Relaxed structures from a DFT study of CHCHCHCHCCCHCH adsorbed on Si-terminated IrSi(011) (axes b < a < c)

They can include metastable forms and reference structures, such as a clean host or a free molecule. Learned potentials proposed many of the starting structures, and made any amorphous part.

A slab (C8H6Ir48Si48), relaxed in rev-vdW-DF2 with the first 48 atoms held:
110
Lattice="13.176 0 0 -5.5698 11.9409 0 0 0 25" pbc="T T F"
Si 6.923 2.416 6
Si -0.296 2.818 6
Si 2.237 5.401 6
Si 8.194 5.803 6
Si -2.449 8.386 6
Si 3.507 8.788 6
Si 6.04 11.371 6
Si -1.179 11.774 6
Ir 0.398 0.6 6.788
Ir 4.62 2.107 6.788
Ir 8.888 3.585 6.788
Ir -0.066 5.092 6.788
Ir 4.201 6.571 6.788
Ir 8.423 8.078 6.788
Ir -0.485 9.556 6.788
Ir 3.737 11.063 6.788
Ir 6.696 0.194 7.05
Ir 10.963 1.672 7.05
Ir 2.009 3.179 7.05
Ir 6.277 4.657 7.05
Ir -2.677 6.164 7.05
Ir 1.59 7.643 7.05
Ir 5.812 9.15 7.05
Ir -3.096 10.628 7.05
Si 2.703 0.961 7.837
Si 8.66 1.364 7.837
Si 11.193 3.947 7.837
Si 3.973 4.349 7.837
Si 6.506 6.932 7.837
Si -0.713 7.334 7.837
Si 1.82 9.917 7.837
Si 7.777 10.319 7.837
Si 12.434 0.724 8.916
Si 5.215 1.126 8.916
Si 7.747 3.709 8.916
Si 0.528 4.111 8.916
Si 3.061 6.694 8.916
Si 9.018 7.096 8.916
Si -1.625 9.68 8.916
Si 4.331 10.082 8.916
Ir 10.131 0.415 9.704
Ir 1.222 1.894 9.704
Ir 5.444 3.401 9.704
Ir 9.712 4.879 9.704
Ir 0.758 6.386 9.704
Ir 5.025 7.864 9.704
Ir -3.929 9.371 9.704
Ir 0.339 10.849 9.704
Ir -1.359 2.982 9.908
Ir 2.818 4.462 9.9
Ir 7.113 5.952 9.904
Ir -1.857 7.466 9.927
Ir 2.432 8.952 9.912
Ir 6.631 10.454 9.902
Ir -2.255 11.936 9.911
Ir 7.532 1.51 9.968
Si 9.523 2.676 10.651
Si -1.207 5.268 10.724
Si 4.787 5.658 10.671
Si 7.305 8.241 10.699
Si 0.137 8.622 10.715
Si -4.551 11.597 10.71
Si 3.47 2.262 10.766
Si 2.598 11.215 10.783
Si 6.019 2.355 11.806
Si 0.114 2.066 11.86
Si 8.603 4.991 11.855
Si 1.426 5.393 11.881
Si 3.902 8.008 11.931
Si -3.257 8.362 11.893
Si -0.787 11.03 11.894
Si 5.186 11.373 11.9
Ir 10.919 1.785 12.431
Ir 6.275 4.749 12.391
Ir 1.575 7.74 12.53
Ir 5.939 9.152 12.533
Ir -3.119 10.724 12.541
Ir 2.133 3.188 12.643
Ir -2.586 6.111 12.634
Ir 6.8 0.179 12.668
Ir -0.523 4.245 12.704
Ir 3.652 5.736 12.698
Ir 7.963 7.201 12.692
Ir 7.449 11.758 12.744
Ir 4.164 1.278 12.806
Ir 8.19 2.716 12.76
Ir -1.03 8.752 12.756
Ir 3.297 10.23 12.806
Si 1.812 0.966 13.419
Si -0.315 6.513 13.4
Si 8.164 9.487 13.375
Si 0.938 9.915 13.421
Si 4.478 3.564 13.538
Si 5.651 6.914 13.534
Si 9.081 0.59 13.595
Si 10.3 3.859 13.592
C 6.238 4.104 14.448
C 10.774 2.313 14.571
C 7.323 3.164 14.563
H 11.765 2.314 15.046
C 9.81 1.32 15.265
C 5.669 6.383 15.314
C 5.971 5.078 15.525
H 10.419 0.56 15.78
C 7.727 2.674 15.845
C 8.757 1.827 16.154
H 5.471 7.044 16.162
H 6.043 4.698 16.552
H 7.061 2.922 16.679
H 8.766 1.44 17.179

A slab (C8H6Ir48Si48), relaxed in rev-vdW-DF2 with the first 48 atoms held:
110
Lattice="13.176 0 0 -5.5698 11.9409 0 0 0 25" pbc="T T F"
Si 6.923 2.416 6
Si -0.296 2.818 6
Si 2.237 5.401 6
Si 8.194 5.803 6
Si -2.449 8.386 6
Si 3.507 8.788 6
Si 6.04 11.371 6
Si -1.179 11.774 6
Ir 0.398 0.6 6.788
Ir 4.62 2.107 6.788
Ir 8.888 3.585 6.788
Ir -0.066 5.092 6.788
Ir 4.201 6.571 6.788
Ir 8.423 8.078 6.788
Ir -0.485 9.556 6.788
Ir 3.737 11.063 6.788
Ir 6.696 0.194 7.05
Ir 10.963 1.672 7.05
Ir 2.009 3.179 7.05
Ir 6.277 4.657 7.05
Ir -2.677 6.164 7.05
Ir 1.59 7.643 7.05
Ir 5.812 9.15 7.05
Ir -3.096 10.628 7.05
Si 2.703 0.961 7.837
Si 8.66 1.364 7.837
Si 11.193 3.947 7.837
Si 3.973 4.349 7.837
Si 6.506 6.932 7.837
Si -0.713 7.334 7.837
Si 1.82 9.917 7.837
Si 7.777 10.319 7.837
Si 12.434 0.724 8.916
Si 5.215 1.126 8.916
Si 7.747 3.709 8.916
Si 0.528 4.111 8.916
Si 3.061 6.694 8.916
Si 9.018 7.096 8.916
Si -1.625 9.68 8.916
Si 4.331 10.082 8.916
Ir 10.131 0.415 9.704
Ir 1.222 1.894 9.704
Ir 5.444 3.401 9.704
Ir 9.712 4.879 9.704
Ir 0.758 6.386 9.704
Ir 5.025 7.864 9.704
Ir -3.929 9.371 9.704
Ir 0.339 10.849 9.704
Ir 7.518 1.497 9.907
Ir -1.377 2.968 9.904
Ir 2.831 4.497 9.943
Ir 7.109 5.956 9.915
Ir -1.85 7.479 9.912
Ir 2.426 8.941 9.91
Ir 6.64 10.46 9.919
Ir 3.319 0.012 9.983
Si 3.507 2.312 10.711
Si 9.497 2.643 10.718
Si -1.179 5.259 10.701
Si 4.837 5.623 10.745
Si 7.305 8.252 10.735
Si 0.14 8.606 10.725
Si 2.636 11.221 10.731
Si -4.561 11.603 10.728
Si 0.099 2.078 11.844
Si -0.783 11.005 11.831
Si 6.059 2.436 11.89
Si 8.555 5.053 11.87
Si 1.431 5.468 11.858
Si 3.913 8.084 11.895
Si -3.312 8.416 11.904
Si 5.252 11.394 11.886
Ir 10.967 1.797 12.538
Ir -2.554 6.194 12.542
Ir 6.819 0.222 12.559
Ir 2.117 3.271 12.572
Ir 6.251 4.755 12.59
Ir 1.599 7.782 12.582
Ir 5.973 9.197 12.597
Ir -3.093 10.663 12.612
Ir 4.095 1.203 12.744
Ir -0.517 4.287 12.734
Ir 7.957 7.221 12.729
Ir 8.34 2.814 12.774
Ir 3.667 5.827 12.773
Ir -1.01 8.783 12.776
Ir 3.3 10.262 12.79
Ir 7.515 11.784 12.778
Si 9.087 0.599 13.39
Si 10.32 3.981 13.386
Si -0.299 6.557 13.392
Si 5.646 6.975 13.432
Si 0.957 9.96 13.41
Si 4.381 3.597 13.55
Si 8.184 9.49 13.625
Si 1.719 1.071 13.662
C -2.711 11.021 14.589
C 3.377 0.352 14.651
C 1.587 2.61 14.745
C 4.357 1.311 14.988
H 0.593 3.006 14.986
H 5.348 0.957 15.295
C 4.052 2.746 15.355
C 2.665 3.178 15.431
C -4.409 9.506 15.41
C -3.309 10.26 15.668
H 2.479 4.074 16.036
H 4.689 3.15 16.15
H 8.259 8.98 16.223
H -2.917 10.407 16.682

A slab (C8H6Ir48Si48), relaxed in rev-vdW-DF2 with the first 48 atoms held:
110
Lattice="13.176 0 0 -5.5698 11.9409 0 0 0 25" pbc="T T F"
Si 6.923 2.416 6
Si -0.296 2.818 6
Si 2.237 5.401 6
Si 8.194 5.803 6
Si -2.449 8.386 6
Si 3.507 8.788 6
Si 6.04 11.371 6
Si -1.179 11.774 6
Ir 0.398 0.6 6.788
Ir 4.62 2.107 6.788
Ir 8.888 3.585 6.788
Ir -0.066 5.092 6.788
Ir 4.201 6.571 6.788
Ir 8.423 8.078 6.788
Ir -0.485 9.556 6.788
Ir 3.737 11.063 6.788
Ir 6.696 0.194 7.05
Ir 10.963 1.672 7.05
Ir 2.009 3.179 7.05
Ir 6.277 4.657 7.05
Ir -2.677 6.164 7.05
Ir 1.59 7.643 7.05
Ir 5.812 9.15 7.05
Ir -3.096 10.628 7.05
Si 2.703 0.961 7.837
Si 8.66 1.364 7.837
Si 11.193 3.947 7.837
Si 3.973 4.349 7.837
Si 6.506 6.932 7.837
Si -0.713 7.334 7.837
Si 1.82 9.917 7.837
Si 7.777 10.319 7.837
Si 12.434 0.724 8.916
Si 5.215 1.126 8.916
Si 7.747 3.709 8.916
Si 0.528 4.111 8.916
Si 3.061 6.694 8.916
Si 9.018 7.096 8.916
Si -1.625 9.68 8.916
Si 4.331 10.082 8.916
Ir 10.131 0.415 9.704
Ir 1.222 1.894 9.704
Ir 5.444 3.401 9.704
Ir 9.712 4.879 9.704
Ir 0.758 6.386 9.704
Ir 5.025 7.864 9.704
Ir -3.929 9.371 9.704
Ir 0.339 10.849 9.704
Ir -1.362 2.977 9.909
Ir 7.12 5.958 9.898
Ir -1.855 7.464 9.926
Ir 2.426 8.946 9.914
Ir 6.63 10.453 9.908
Ir -2.257 11.934 9.914
Ir 7.534 1.503 9.966
Ir 2.841 4.496 9.956
Si 3.463 2.259 10.748
Si 9.523 2.674 10.652
Si -1.206 5.266 10.718
Si 4.805 5.679 10.666
Si 7.306 8.242 10.698
Si 0.138 8.615 10.727
Si -4.553 11.595 10.707
Si 2.599 11.209 10.786
Si 6.017 2.308 11.789
Si 8.597 4.978 11.847
Si 0.084 2.042 11.855
Si 1.409 5.391 11.888
Si 3.869 8.003 11.905
Si -3.257 8.356 11.888
Si -0.792 10.998 11.888
Si 5.167 11.365 11.904
Ir 6.262 4.707 12.341
Ir 10.901 1.773 12.443
Ir 5.921 9.144 12.541
Ir -3.128 10.711 12.539
Ir 2.095 3.158 12.626
Ir -2.598 6.104 12.629
Ir 1.564 7.728 12.562
Ir 6.788 0.158 12.667
Ir 8.182 2.703 12.746
Ir -0.539 4.231 12.695
Ir 3.642 5.681 12.741
Ir 7.962 7.188 12.7
Ir 7.431 11.736 12.734
Ir 4.139 1.242 12.782
Ir -1.038 8.739 12.765
Ir 3.285 10.221 12.812
Si 1.786 0.946 13.425
Si -0.33 6.496 13.412
Si 5.672 6.928 13.43
Si 8.165 9.478 13.371
Si 0.927 9.905 13.447
Si 4.398 3.499 13.467
Si 9.055 0.588 13.61
Si 10.287 3.855 13.589
C 6.223 4.115 14.342
C 7.307 3.202 14.547
C 10.733 2.314 14.585
C 4.731 6.058 14.796
H 11.723 2.302 15.064
C 5.364 4.844 15.231
C 9.75 1.343 15.29
H 4.072 6.565 15.505
H 10.347 0.589 15.826
C 7.683 2.744 15.841
C 8.7 1.883 16.168
H 5.273 4.539 16.282
H 7.03 3.048 16.669
H 8.707 1.52 17.201

A slab (C8H6Ir48Si48), relaxed in rev-vdW-DF2 with the first 48 atoms held:
110
Lattice="13.176 0 0 -5.5698 11.9409 0 0 0 25" pbc="T T F"
Si 6.923 2.416 6
Si -0.296 2.818 6
Si 2.237 5.401 6
Si 8.194 5.803 6
Si -2.449 8.386 6
Si 3.507 8.788 6
Si 6.04 11.371 6
Si -1.179 11.774 6
Ir 0.398 0.6 6.788
Ir 4.62 2.107 6.788
Ir 8.888 3.585 6.788
Ir -0.066 5.092 6.788
Ir 4.201 6.571 6.788
Ir 8.423 8.078 6.788
Ir -0.485 9.556 6.788
Ir 3.737 11.063 6.788
Ir 6.696 0.194 7.05
Ir 10.963 1.672 7.05
Ir 2.009 3.179 7.05
Ir 6.277 4.657 7.05
Ir -2.677 6.164 7.05
Ir 1.59 7.643 7.05
Ir 5.812 9.15 7.05
Ir -3.096 10.628 7.05
Si 2.703 0.961 7.837
Si 8.66 1.364 7.837
Si 11.193 3.947 7.837
Si 3.973 4.349 7.837
Si 6.506 6.932 7.837
Si -0.713 7.334 7.837
Si 1.82 9.917 7.837
Si 7.777 10.319 7.837
Si 12.434 0.724 8.916
Si 5.215 1.126 8.916
Si 7.747 3.709 8.916
Si 0.528 4.111 8.916
Si 3.061 6.694 8.916
Si 9.018 7.096 8.916
Si -1.625 9.68 8.916
Si 4.331 10.082 8.916
Ir 10.131 0.415 9.704
Ir 1.222 1.894 9.704
Ir 5.444 3.401 9.704
Ir 9.712 4.879 9.704
Ir 0.758 6.386 9.704
Ir 5.025 7.864 9.704
Ir -3.929 9.371 9.704
Ir 0.339 10.849 9.704
Ir 7.524 1.5 9.908
Ir 2.836 4.488 9.907
Ir 2.429 8.938 9.91
Ir 6.639 10.479 9.878
Ir -2.267 11.925 9.912
Ir -1.357 3.01 9.967
Ir 7.139 5.989 9.979
Ir -1.856 7.47 9.966
Si 7.322 8.284 10.645
Si 3.509 2.264 10.727
Si 9.531 2.615 10.727
Si 4.81 5.629 10.735
Si 0.157 8.608 10.743
Si 2.629 11.22 10.722
Si -1.175 5.294 10.751
Si -4.55 11.594 10.75
Si 8.619 4.968 11.844
Si -3.275 8.46 11.836
Si 0.066 2.057 11.894
Si 6.082 2.411 11.88
Si 1.366 5.428 11.881
Si 3.904 8.009 11.931
Si -0.806 11.051 11.89
Si 5.221 11.393 11.875
Ir 5.967 9.156 12.403
Ir 2.121 3.206 12.535
Ir 6.221 4.713 12.519
Ir 6.836 0.223 12.561
Ir 10.935 1.758 12.607
Ir 1.581 7.753 12.583
Ir -3.121 10.733 12.608
Ir 8.334 2.785 12.733
Ir -2.558 6.344 12.746
Ir 7.862 7.06 12.688
Ir 3.29 10.211 12.749
Ir 4.146 1.272 12.779
Ir -0.603 4.214 12.757
Ir 3.639 5.795 12.768
Ir -1.019 8.822 12.773
Ir 7.455 11.756 12.796
Si 9.083 0.542 13.428
Si 1.818 0.996 13.419
Si 4.378 3.558 13.413
Si 0.953 9.954 13.396
Si 10.272 3.919 13.537
Si 8.137 9.502 13.473
Si -0.285 6.596 13.556
Si 5.616 6.932 13.613
C 9.164 6.895 14.367
C 8.292 7.969 14.625
C -0.175 5.185 14.8
C 10.225 6.201 14.972
H 0.831 4.874 15.105
C -1.236 4.423 15.32
C 10.475 4.743 15.251
C 6.014 7.35 15.406
H -2.376 6.867 15.641
C 7.263 7.776 15.689
H -0.983 3.522 15.889
H 9.927 4.341 16.117
H 5.272 7.28 16.208
H 7.571 8.043 16.708

A slab (C8H6Ir48Si48), relaxed in rev-vdW-DF2 with the first 48 atoms held:
110
Lattice="13.176 0 0 -5.5698 11.9409 0 0 0 25" pbc="T T F"
Si 6.923 2.416 6
Si -0.296 2.818 6
Si 2.237 5.401 6
Si 8.194 5.803 6
Si -2.449 8.386 6
Si 3.507 8.788 6
Si 6.04 11.371 6
Si -1.179 11.774 6
Ir 0.398 0.6 6.788
Ir 4.62 2.107 6.788
Ir 8.888 3.585 6.788
Ir -0.066 5.092 6.788
Ir 4.201 6.571 6.788
Ir 8.423 8.078 6.788
Ir -0.485 9.556 6.788
Ir 3.737 11.063 6.788
Ir 6.696 0.194 7.05
Ir 10.963 1.672 7.05
Ir 2.009 3.179 7.05
Ir 6.277 4.657 7.05
Ir -2.677 6.164 7.05
Ir 1.59 7.643 7.05
Ir 5.812 9.15 7.05
Ir -3.096 10.628 7.05
Si 2.703 0.961 7.837
Si 8.66 1.364 7.837
Si 11.193 3.947 7.837
Si 3.973 4.349 7.837
Si 6.506 6.932 7.837
Si -0.713 7.334 7.837
Si 1.82 9.917 7.837
Si 7.777 10.319 7.837
Si 12.434 0.724 8.916
Si 5.215 1.126 8.916
Si 7.747 3.709 8.916
Si 0.528 4.111 8.916
Si 3.061 6.694 8.916
Si 9.018 7.096 8.916
Si -1.625 9.68 8.916
Si 4.331 10.082 8.916
Ir 10.131 0.415 9.704
Ir 1.222 1.894 9.704
Ir 5.444 3.401 9.704
Ir 9.712 4.879 9.704
Ir 0.758 6.386 9.704
Ir 5.025 7.864 9.704
Ir -3.929 9.371 9.704
Ir 0.339 10.849 9.704
Ir -1.367 2.966 9.903
Ir 2.829 4.491 9.86
Ir -1.853 7.477 9.882
Ir 2.427 8.948 9.919
Ir 6.633 10.457 9.913
Ir -2.271 11.897 9.893
Ir 7.551 1.554 9.981
Ir 7.091 5.932 9.994
Si 3.512 2.265 10.625
Si 9.539 2.672 10.708
Si -1.176 5.265 10.673
Si 7.297 8.254 10.729
Si 0.134 8.603 10.733
Si 2.623 11.231 10.739
Si 4.81 5.601 10.753
Si -4.565 11.601 10.752
Si 0.068 2.034 11.919
Si 6.017 2.53 11.908
Si 8.553 5.047 11.906
Si 1.441 5.47 11.851
Si 3.904 8.071 11.891
Si -3.273 8.428 11.876
Si -0.806 11.016 11.865
Si 5.241 11.405 11.899
Ir 2.09 3.221 12.334
Ir 6.785 0.245 12.549
Ir 10.896 1.82 12.522
Ir -2.546 6.215 12.455
Ir 4.111 1.269 12.618
Ir 1.597 7.771 12.587
Ir 5.944 9.2 12.613
Ir -3.127 10.756 12.553
Ir -0.525 4.262 12.681
Ir 7.952 7.243 12.739
Ir 8.254 2.809 12.844
Ir 3.684 5.787 12.785
Ir -1.019 8.793 12.785
Ir 3.281 10.268 12.793
Ir 7.484 11.804 12.807
Ir 6.249 4.664 13.139
Si 9.063 0.599 13.429
Si -0.321 6.53 13.382
Si 8.202 9.536 13.439
Si 0.945 9.973 13.395
Si 10.418 3.984 13.547
Si 5.619 6.989 13.463
Si 1.887 1.074 13.62
Si 4.058 3.479 13.645
C 7.695 3.694 14.64
C 6.332 3.562 14.918
C 9.936 4.46 15.262
C 2.208 1.294 15.457
C 3.968 3.221 15.526
C 8.616 4.334 15.552
C 5.446 3.027 15.769
H 3.645 4.173 16.002
H 10.621 4.949 15.96
H 1.671 0.598 16.114
C 3.073 2.134 16.071
H 8.187 4.7 16.493
H 5.801 2.385 16.586
H 3.142 2.048 17.167

A slab (C8H6Ir48Si48), relaxed in rev-vdW-DF2 with the first 48 atoms held:
110
Lattice="13.176 0 0 -5.5698 11.9409 0 0 0 25" pbc="T T F"
Si 6.923 2.416 6
Si -0.296 2.818 6
Si 2.237 5.401 6
Si 8.194 5.803 6
Si -2.449 8.386 6
Si 3.507 8.788 6
Si 6.04 11.371 6
Si -1.179 11.774 6
Ir 0.398 0.6 6.788
Ir 4.62 2.107 6.788
Ir 8.888 3.585 6.788
Ir -0.066 5.092 6.788
Ir 4.201 6.571 6.788
Ir 8.423 8.078 6.788
Ir -0.485 9.556 6.788
Ir 3.737 11.063 6.788
Ir 6.696 0.194 7.05
Ir 10.963 1.672 7.05
Ir 2.009 3.179 7.05
Ir 6.277 4.657 7.05
Ir -2.677 6.164 7.05
Ir 1.59 7.643 7.05
Ir 5.812 9.15 7.05
Ir -3.096 10.628 7.05
Si 2.703 0.961 7.837
Si 8.66 1.364 7.837
Si 11.193 3.947 7.837
Si 3.973 4.349 7.837
Si 6.506 6.932 7.837
Si -0.713 7.334 7.837
Si 1.82 9.917 7.837
Si 7.777 10.319 7.837
Si 12.434 0.724 8.916
Si 5.215 1.126 8.916
Si 7.747 3.709 8.916
Si 0.528 4.111 8.916
Si 3.061 6.694 8.916
Si 9.018 7.096 8.916
Si -1.625 9.68 8.916
Si 4.331 10.082 8.916
Ir 10.131 0.415 9.704
Ir 1.222 1.894 9.704
Ir 5.444 3.401 9.704
Ir 9.712 4.879 9.704
Ir 0.758 6.386 9.704
Ir 5.025 7.864 9.704
Ir -3.929 9.371 9.704
Ir 0.339 10.849 9.704
Ir 7.526 1.497 9.917
Ir 2.828 4.483 9.9
Ir 7.118 5.964 9.938
Ir -1.849 7.475 9.934
Ir 2.43 8.936 9.902
Ir 6.635 10.477 9.88
Ir -2.267 11.923 9.916
Ir -1.359 2.994 9.966
Si 7.283 8.287 10.638
Si 3.507 2.263 10.727
Si 9.534 2.604 10.749
Si -1.158 5.281 10.715
Si 4.789 5.642 10.716
Si 0.153 8.607 10.723
Si 2.634 11.216 10.725
Si -4.555 11.588 10.757
Si 8.57 4.93 11.823
Si -3.313 8.43 11.807
Si 0.057 2.028 11.909
Si 6.089 2.389 11.879
Si 1.358 5.42 11.893
Si 3.915 8.02 11.944
Si -0.813 11.044 11.883
Si 5.232 11.398 11.891
Ir 2.111 3.192 12.527
Ir 6.209 4.717 12.465
Ir 5.98 9.167 12.466
Ir 6.823 0.196 12.569
Ir 10.932 1.762 12.632
Ir -2.687 6.248 12.596
Ir 7.871 7.085 12.562
Ir 1.562 7.746 12.554
Ir -3.112 10.703 12.598
Ir -0.615 4.207 12.735
Ir -1.062 8.778 12.735
Ir 4.145 1.269 12.781
Ir 8.329 2.774 12.759
Ir 3.641 5.798 12.763
Ir 3.287 10.211 12.754
Ir 7.474 11.725 12.813
Si 9.08 0.537 13.44
Si 1.825 0.968 13.413
Si 4.369 3.561 13.405
Si 0.931 9.916 13.388
Si -0.384 6.594 13.511
Si 8.213 9.392 13.533
Si 10.264 3.963 13.585
Si 5.659 6.924 13.594
C 9.613 6.757 14.5
C 8.482 7.72 14.524
C -0.182 5.238 14.773
H 0.853 4.984 15.031
C -1.156 4.407 15.344
C 10.535 4.583 15.421
C 6.154 7.246 15.366
C 9.85 5.9 15.54
C 7.454 7.562 15.583
H -0.79 3.504 15.848
H 10.14 3.872 16.161
H 5.462 7.2 16.212
H 9.362 6.09 16.506
H 7.805 7.75 16.608
